Relaxed structures: Fm-3m YB12(110) on P63/mmc V2AlC(0001)

2 cells of YB12(110) on 11 of V2AlC(0001), with [001] along [5-4-10]; the film is strained by +3.1% and −3.3% in the plane and −0.1% along its normal. The learned potential PET-MAD placed the film on the substrate, for up to three pairs of terminations. DFT then relaxed up to 6 Å on each side of the interface, with the rest of the substrate held and the rest of the film rigid, and the same atoms of each slab alone.

The interface (22 Al, 96 B, 22 C, 44 V and 8 Y atoms), relaxed in r2SCAN+rVV10:
192
Lattice="-1.4399 7.4818 0 -10.0791 -2.4939 0 0 0 35.84" pbc="T T F"
Al -10.078 -0.827 6.949
Al -7.198 -0.827 6.949
Al -4.318 -0.827 6.949
Al -8.638 1.667 6.949
Al -5.758 1.667 6.949
Al -2.878 1.667 6.949
Al -10.078 4.161 6.949
Al -7.198 4.161 6.949
Al -4.318 4.161 6.949
Al -1.438 4.161 6.949
Al -2.878 6.655 6.949
V -8.639 -1.661 9.153
V -10.078 0.833 9.153
V -7.199 0.833 9.153
V -4.319 0.833 9.153
V -1.439 0.833 9.153
V -8.639 3.327 9.153
V -5.759 3.327 9.153
V -2.879 3.327 9.153
V -7.199 5.821 9.153
V -4.319 5.821 9.153
V -1.439 5.821 9.153
C -8.639 0.004 10.276
C -5.759 0.004 10.276
C -2.88 0.004 10.276
C 0 0.004 10.276
C -10.079 2.497 10.276
C -7.199 2.497 10.276
C -4.319 2.497 10.276
C -1.44 2.497 10.276
C -8.639 4.991 10.276
C -5.759 4.991 10.276
C -2.88 4.991 10.276
V -10.079 -0.829 11.409
V -7.199 -0.829 11.409
V -4.319 -0.829 11.409
V -8.639 1.665 11.409
V -5.759 1.665 11.409
V -2.879 1.665 11.409
V -10.079 4.159 11.409
V -7.199 4.159 11.409
V -4.319 4.159 11.409
V -1.44 4.159 11.409
V -2.879 6.653 11.409
Al -8.639 -1.663 13.557
Al -10.079 0.831 13.557
Al -7.199 0.831 13.557
Al -4.32 0.831 13.557
Al -1.44 0.831 13.557
Al -8.639 3.325 13.557
Al -5.76 3.325 13.557
Al -2.88 3.325 13.557
Al -7.199 5.819 13.557
Al -4.32 5.819 13.557
Al -1.44 5.819 13.557
V -10.087 -0.792 15.721
V -4.326 -0.826 15.702
V -5.783 1.6 15.713
V -8.64 1.669 15.725
V -2.873 1.673 15.727
V -7.237 4.149 15.693
V -4.292 4.109 15.665
V -1.434 4.146 15.727
V -10.067 4.159 15.699
V -2.879 6.655 15.693
V -7.213 -0.827 15.753
C -10.082 -2.466 16.749
C -5.757 4.958 16.737
C -8.642 0.032 16.809
C -2.892 -0.001 16.84
C -4.303 2.439 16.812
C -10.055 2.514 16.797
C -7.221 2.47 16.809
C -2.872 4.971 16.788
C -5.771 0.004 16.859
C -1.444 2.521 16.885
C -8.656 4.989 16.861
V -5.76 3.273 17.778
V -4.335 5.741 17.831
V -1.454 0.828 17.913
V -7.166 5.818 17.928
V -1.443 5.847 17.949
V -8.703 -1.637 17.979
V -4.311 0.788 17.997
V -10.069 0.913 17.983
V -8.622 3.342 18.033
V -2.934 3.369 18.105
V -7.227 0.845 18.158
B -8.645 -0.097 19.498
B -2.969 1.586 19.509
B -10.042 2.618 19.518
B -6.717 3.905 19.523
B -4.871 4.181 19.501
B -1.467 4.324 19.518
B -10.215 4.387 19.512
B -1.84 7.289 19.508
B -5.412 6.13 19.611
B -6.839 -0.632 19.912
B -8.82 1.531 19.934
B -7.05 5.663 19.9
B -7.146 2.249 19.974
B -2.016 2.891 20.224
B -3.225 0.08 20.306
B -1.557 0.811 20.25
B -3.855 2.879 20.273
B -8.5 -1.462 20.354
B -1.207 5.867 20.389
B -6.121 0.907 20.568
B -5.909 4.857 20.701
B -4.442 1.242 20.782
B -9.431 -0.082 21.143
Y -3.487 5.377 21.221
B -0.997 2.054 21.302
Y -8.52 4.062 21.316
B -6.721 -0.708 21.846
B -8.873 1.513 21.912
B -7.149 1.865 21.897
B -1.715 0.55 22.033
B -3.889 2.626 22.032
B -8.409 -1.25 22.07
B -3.476 0.252 22.075
B -2.184 3.081 22.069
B -11.189 3.438 22.115
B -5.885 4.768 22.302
B -7.849 0.348 22.79
B -9.944 2.444 22.882
B -6.596 3.206 22.929
B -1.572 4.446 22.942
B -7.165 5.831 22.902
B -2.142 7.056 22.937
B -2.786 1.623 22.958
B -4.896 3.567 22.99
B -10.487 4.905 22.954
B -5.495 6.336 22.987
B -4.38 5.128 23.687
B -2.685 5.563 23.735
Y -10.315 -0.251 23.774
Y -5.335 0.997 23.795
B -9.363 3.868 23.822
B -7.709 4.328 23.768
B -7.825 0.362 24.698
B -2.786 1.609 24.698
B -9.962 2.431 24.706
B -6.63 3.255 24.711
B -4.922 3.678 24.706
B -1.59 4.502 24.711
B -10.465 4.952 24.712
B -7.132 5.769 24.706
B -5.425 6.199 24.712
B -2.092 7.016 24.706
B -8.426 -1.138 25.55
B -3.387 0.109 25.55
B -7.229 1.864 25.546
B -2.19 3.111 25.546
B -6.722 -0.721 25.568
B -1.682 0.526 25.568
B -8.934 1.439 25.572
B -3.895 2.686 25.572
B -11.062 3.481 25.602
B -6.022 4.728 25.602
Y -8.542 4.104 26.35
Y -3.502 5.351 26.35
B -9.533 -0.044 26.366
B -6.133 0.764 26.367
B -4.493 1.203 26.366
B -1.094 2.011 26.367
B -8.448 -1.054 27.358
B -6.706 -0.637 27.358
B -3.408 0.193 27.358
B -1.667 0.61 27.358
B -8.954 1.343 27.364
B -7.219 1.79 27.35
B -3.914 2.59 27.364
B -2.18 3.037 27.35
B -11.056 3.482 27.376
B -6.016 4.729 27.376
B -7.816 0.365 28.184
B -2.777 1.612 28.184
B -6.609 3.173 28.217
B -1.57 4.42 28.217
B -10.494 5.035 28.213
B -5.455 6.282 28.213
B -9.997 2.328 28.274
B -4.957 3.575 28.274
B -7.105 5.864 28.273
B -2.065 7.111 28.273
B -9.43 3.838 28.729
B -7.678 4.358 28.744
B -4.39 5.085 28.729
B -2.639 5.605 28.744
Y -10.359 -0.264 28.916
Y -5.319 0.983 28.916

The strained slab of Fm-3m YB12(110) alone (96 B and 8 Y atoms), relaxed in r2SCAN+rVV10:
104
Lattice="-1.4399 7.4818 0 -10.0791 -2.4939 0 0 0 23.04" pbc="T T F"
B -10.053 2.811 6.776
B -5.014 4.058 6.776
B -10.36 4.554 6.778
B -5.32 5.801 6.778
B -6.904 6.043 6.917
B -1.864 7.29 6.917
B -6.386 3.167 6.998
B -1.346 4.414 6.998
B -8.181 0.276 7.077
B -3.142 1.523 7.077
B -8.4 -1.342 7.527
B -6.728 -0.595 7.472
B -3.36 -0.095 7.527
B -1.689 0.652 7.472
B -9.023 1.623 7.487
B -7.205 1.774 7.497
B -3.983 2.87 7.487
B -2.165 3.021 7.497
B -6.279 4.692 7.784
B -1.239 5.939 7.784
B -9.48 -0.048 8.212
B -4.441 1.199 8.212
B -6.071 0.778 8.357
B -1.032 2.025 8.357
Y -8.572 4.056 8.498
Y -3.533 5.303 8.498
B -8.912 1.454 9.32
B -3.873 2.701 9.319
B -8.403 -1.144 9.353
B -6.712 -0.591 9.361
B -3.364 0.103 9.353
B -1.673 0.656 9.361
B -7.162 1.727 9.387
B -2.123 2.974 9.387
B -6.21 4.678 9.491
B -1.171 5.925 9.49
B -7.92 0.336 10.247
B -2.881 1.583 10.247
B -9.959 2.43 10.231
B -4.919 3.677 10.231
B -10.478 4.946 10.246
B -5.438 6.193 10.246
B -6.591 3.139 10.283
B -1.552 4.386 10.283
B -7.161 5.876 10.277
B -2.121 7.123 10.277
B -7.686 4.32 11.023
B -2.647 5.567 11.023
Y -10.344 -0.276 11.104
Y -5.304 0.971 11.104
B -9.362 3.878 11.076
B -4.322 5.125 11.076
B -7.838 0.348 12.024
B -2.798 1.595 12.024
B -9.975 2.418 12.032
B -6.642 3.242 12.037
B -4.935 3.665 12.032
B -1.603 4.489 12.037
B -10.478 4.938 12.038
B -7.145 5.756 12.031
B -5.438 6.185 12.038
B -2.105 7.003 12.031
B -8.439 -1.151 12.875
B -6.735 -0.735 12.894
B -3.4 0.096 12.875
B -1.695 0.512 12.894
B -8.947 1.426 12.898
B -7.242 1.851 12.871
B -3.907 2.673 12.898
B -2.202 3.098 12.871
B -11.075 3.467 12.927
B -6.035 4.714 12.927
B -9.546 -0.057 13.692
B -6.146 0.75 13.693
B -4.506 1.19 13.692
B -1.107 1.997 13.693
Y -8.555 4.09 13.675
Y -3.515 5.337 13.675
B -8.46 -1.068 14.683
B -6.719 -0.65 14.683
B -3.421 0.179 14.683
B -1.679 0.597 14.683
B -8.966 1.329 14.69
B -7.232 1.776 14.676
B -3.927 2.576 14.69
B -2.192 3.023 14.676
B -11.068 3.468 14.701
B -6.029 4.715 14.701
B -7.829 0.352 15.509
B -2.789 1.599 15.509
B -6.622 3.159 15.543
B -1.582 4.406 15.543
B -10.507 5.021 15.539
B -5.467 6.268 15.539
B -10.009 2.314 15.6
B -4.97 3.561 15.6
B -7.117 5.851 15.598
B -2.078 7.098 15.598
B -9.442 3.824 16.054
B -7.691 4.344 16.07
B -4.403 5.071 16.054
B -2.652 5.591 16.07
Y -10.372 -0.278 16.242
Y -5.332 0.969 16.242

The interface (22 Al, 96 B, 22 C, 44 V and 8 Y atoms), relaxed in r2SCAN+rVV10:
192
Lattice="-1.4399 7.4818 0 -10.0791 -2.4939 0 0 0 38.4" pbc="T T F"
Al -10.078 -0.827 7.655
Al -7.198 -0.827 7.655
Al -4.318 -0.827 7.655
Al -8.638 1.667 7.655
Al -5.758 1.667 7.655
Al -2.878 1.667 7.655
Al -10.078 4.161 7.655
Al -7.198 4.161 7.655
Al -4.318 4.161 7.655
Al -1.438 4.161 7.655
Al -2.878 6.655 7.655
V -8.639 -1.661 9.86
V -10.078 0.833 9.86
V -7.199 0.833 9.86
V -4.319 0.833 9.86
V -1.439 0.833 9.86
V -8.639 3.327 9.86
V -5.759 3.327 9.86
V -2.879 3.327 9.86
V -7.199 5.821 9.86
V -4.319 5.821 9.86
V -1.439 5.821 9.86
C -8.639 0.004 10.983
C -5.759 0.004 10.983
C -2.88 0.004 10.983
C 0 0.004 10.983
C -10.079 2.497 10.983
C -7.199 2.497 10.983
C -4.319 2.497 10.983
C -1.44 2.497 10.983
C -8.639 4.991 10.983
C -5.759 4.991 10.983
C -2.88 4.991 10.983
V -10.079 -0.829 12.115
V -7.199 -0.829 12.115
V -4.319 -0.829 12.115
V -8.639 1.665 12.115
V -5.759 1.665 12.115
V -2.879 1.665 12.115
V -10.079 4.159 12.115
V -7.199 4.159 12.115
V -4.319 4.159 12.115
V -1.44 4.159 12.115
V -2.879 6.653 12.115
Al -8.639 -1.663 14.264
Al -10.079 0.831 14.264
Al -7.199 0.831 14.264
Al -4.32 0.831 14.264
Al -1.44 0.831 14.264
Al -8.639 3.325 14.264
Al -5.76 3.325 14.264
Al -2.88 3.325 14.264
Al -7.199 5.819 14.264
Al -4.32 5.819 14.264
Al -1.44 5.819 14.264
V -4.303 4.129 16.336
V -4.328 -0.79 16.449
V -5.748 1.54 16.407
V -7.235 4.125 16.358
V -1.426 4.133 16.411
V -10.058 4.191 16.4
V -2.913 6.72 16.405
V -10.071 -0.766 16.473
V -7.193 -0.825 16.503
V -8.672 1.601 16.453
V -2.834 1.642 16.474
C -7.206 2.389 17.447
C -5.772 4.935 17.412
C -2.902 5.043 17.405
C -10.092 -2.406 17.506
C -4.265 2.43 17.451
C -10.065 2.494 17.492
C -1.453 2.5 17.635
C -8.657 4.965 17.575
C -8.651 -0.023 17.666
C -5.738 -0.04 17.696
C -2.875 0.046 17.664
V -5.716 3.171 18.432
V -1.451 5.883 18.469
V -8.496 3.257 18.646
V -7.15 5.671 18.636
V -4.398 5.742 18.556
V -8.682 -1.699 18.712
V -2.931 3.499 18.677
V -7.227 0.809 18.827
V -4.329 0.886 18.845
V -1.378 0.85 18.77
V -10.143 0.877 18.871
B -10.017 2.76 20.029
B -6.569 4.011 20.034
B -4.767 4.174 19.96
B -1.513 4.685 20.064
B -8.704 1.748 20.351
B -7.026 2.382 20.421
B -3.834 2.708 20.365
B -11.086 3.892 20.573
B -5.776 5.401 20.56
B -2.188 3.309 20.67
B -9.254 0.244 21.047
B -5.983 1.083 21.118
B -4.304 1.385 21.238
B -0.841 2.264 21.152
Y -8.473 4.587 21.447
Y -3.378 5.911 21.41
B -6.587 -0.232 22.127
B -8.694 1.893 22.141
B -3.633 3.087 22.116
B -8.249 -0.655 22.203
B -1.517 1.034 22.2
B -6.966 2.33 22.19
B -3.213 0.628 22.317
B -1.925 3.44 22.319
B -10.991 3.955 22.263
B -5.799 5.301 22.273
B -4.691 4.118 23.039
B -8.86 -2.059 23.092
B -5.551 -1.206 23.092
B -0.509 0.053 23.15
B -7.641 0.847 23.096
B -9.751 2.895 23.052
B -6.398 3.733 23.088
B -1.35 4.908 23.134
B -3.826 -0.759 23.174
B -2.592 2.057 23.197
Y -10.137 0.177 23.892
Y -5.121 1.433 23.9
B -7.542 4.783 23.948
B -4.148 5.573 23.929
B -2.5 6.013 23.92
B -9.182 4.337 23.961
B -8.857 -2.098 24.868
B -5.516 -1.262 24.882
B -3.792 -0.86 24.908
B -0.492 -0.047 24.916
B -7.622 0.833 24.851
B -2.596 2.069 24.891
B -9.785 2.888 24.857
B -6.454 3.742 24.889
B -4.731 4.138 24.854
B -1.43 4.987 24.908
B -8.25 -0.664 25.687
B -3.21 0.583 25.687
B -7.039 2.314 25.747
B -1.999 3.561 25.747
B -6.553 -0.275 25.794
B -1.514 0.972 25.794
B -8.741 1.903 25.768
B -3.702 3.15 25.768
B -10.881 3.93 25.78
B -5.842 5.177 25.78
B -9.32 0.423 26.548
B -5.919 1.23 26.542
B -4.28 1.67 26.548
B -0.879 2.476 26.542
Y -8.351 4.531 26.601
Y -3.311 5.778 26.601
B -8.17 -0.605 27.435
B -3.131 0.642 27.435
B -8.763 1.818 27.545
B -7.003 2.212 27.549
B -3.723 3.065 27.545
B -1.964 3.459 27.549
B -10.876 3.968 27.536
B -5.837 5.215 27.536
B -6.473 -0.092 27.568
B -1.433 1.155 27.568
B -8.767 -1.986 28.239
B -3.728 -0.739 28.239
B -7.688 0.822 28.445
B -2.648 2.069 28.445
B -9.81 2.795 28.442
B -6.401 3.633 28.373
B -4.77 4.042 28.442
B -1.361 4.88 28.373
B -5.386 -1.095 28.452
B -0.346 0.152 28.452
B -9.247 4.285 29.032
B -4.207 5.532 29.032
B -7.499 4.725 29.079
B -2.459 5.972 29.079
Y -10.213 0.161 29.282
Y -5.174 1.408 29.282
B -9.083 -2.232 29.944
B -4.043 -0.985 29.944
B -7.627 0.491 30.108
B -2.587 1.738 30.108
B -7.006 5.913 30.221
B -1.967 7.16 30.221
B -8.25 -0.962 30.499
B -3.21 0.285 30.499
B -6.696 -0.561 30.811
B -1.656 0.686 30.811

The strained slab of Fm-3m YB12(110) alone (96 B and 8 Y atoms), relaxed in r2SCAN+rVV10:
104
Lattice="-1.4399 7.4818 0 -10.0791 -2.4939 0 0 0 24" pbc="T T F"
B -5.742 3.328 6.547
B -5.252 1.812 6.826
B -9.903 2.427 6.75
B -1.476 4.694 6.758
B -6.889 1.981 7.046
B -8.515 1.723 7.122
B -4.009 2.869 7.099
B -2.404 3.424 7.249
B -10.927 3.577 7.245
B -5.727 4.645 7.355
Y -8.41 4.398 7.993
B -9.334 0.362 8.139
B -5.955 0.995 8.095
B -4.268 1.462 8.11
Y -3.336 5.843 8.054
B -0.985 2.403 8.155
B -1.522 0.936 8.846
B -8.226 -0.75 8.863
B -6.577 -0.353 8.905
B -7.072 2.216 8.904
B -3.666 3.119 8.868
B -10.901 3.905 8.908
B -5.851 5.159 8.905
B -3.175 0.541 8.965
B -8.753 1.87 8.958
B -2.02 3.583 8.983
B -8.839 -2.14 9.74
B -6.454 3.65 9.749
B -5.541 -1.322 9.797
B -3.789 -0.881 9.789
B -0.495 -0.049 9.782
B -7.705 0.748 9.821
B -2.52 2.057 9.816
B -9.792 2.873 9.815
B -4.733 4.084 9.769
B -1.424 4.967 9.82
Y -10.159 0.167 10.643
Y -5.128 1.363 10.631
B -9.186 4.294 10.671
B -7.558 4.698 10.651
B -4.15 5.529 10.678
B -2.532 5.989 10.685
B -8.867 -2.128 11.536
B -7.663 0.763 11.549
B -5.534 -1.346 11.583
B -3.833 -0.896 11.552
B -0.488 -0.068 11.579
B -2.568 2.031 11.551
B -9.785 2.858 11.585
B -6.452 3.664 11.563
B -4.741 4.085 11.565
B -1.418 4.937 11.59
B -8.257 -0.716 12.374
B -3.217 0.531 12.374
B -7.046 2.262 12.434
B -2.006 3.509 12.434
B -6.56 -0.327 12.48
B -1.52 0.92 12.48
B -8.748 1.852 12.455
B -3.709 3.099 12.455
B -10.888 3.878 12.467
B -5.849 5.125 12.467
B -9.327 0.371 13.235
B -5.926 1.178 13.229
B -4.287 1.618 13.235
B -0.886 2.425 13.229
Y -8.357 4.479 13.287
Y -3.318 5.726 13.287
B -8.177 -0.656 14.122
B -3.138 0.591 14.122
B -8.77 1.766 14.231
B -7.01 2.16 14.236
B -3.73 3.013 14.231
B -1.971 3.407 14.236
B -10.883 3.916 14.223
B -5.844 5.163 14.223
B -6.48 -0.144 14.254
B -1.44 1.103 14.254
B -8.774 -2.038 14.926
B -3.735 -0.791 14.926
B -5.392 -1.146 15.138
B -0.353 0.101 15.138
B -7.695 0.77 15.132
B -2.655 2.017 15.132
B -9.817 2.743 15.128
B -6.408 3.581 15.06
B -4.777 3.99 15.128
B -1.368 4.828 15.06
B -9.254 4.233 15.718
B -4.214 5.48 15.718
B -7.506 4.674 15.766
B -2.466 5.921 15.766
Y -10.22 0.109 15.968
Y -5.181 1.356 15.968
B -10.53 5.198 16.63
B -5.49 6.445 16.63
B -7.633 0.439 16.795
B -2.594 1.686 16.795
B -7.013 5.861 16.907
B -1.973 7.108 16.907
B -8.257 -1.013 17.185
B -3.217 0.234 17.185
B -6.703 -0.613 17.497
B -1.663 0.634 17.497
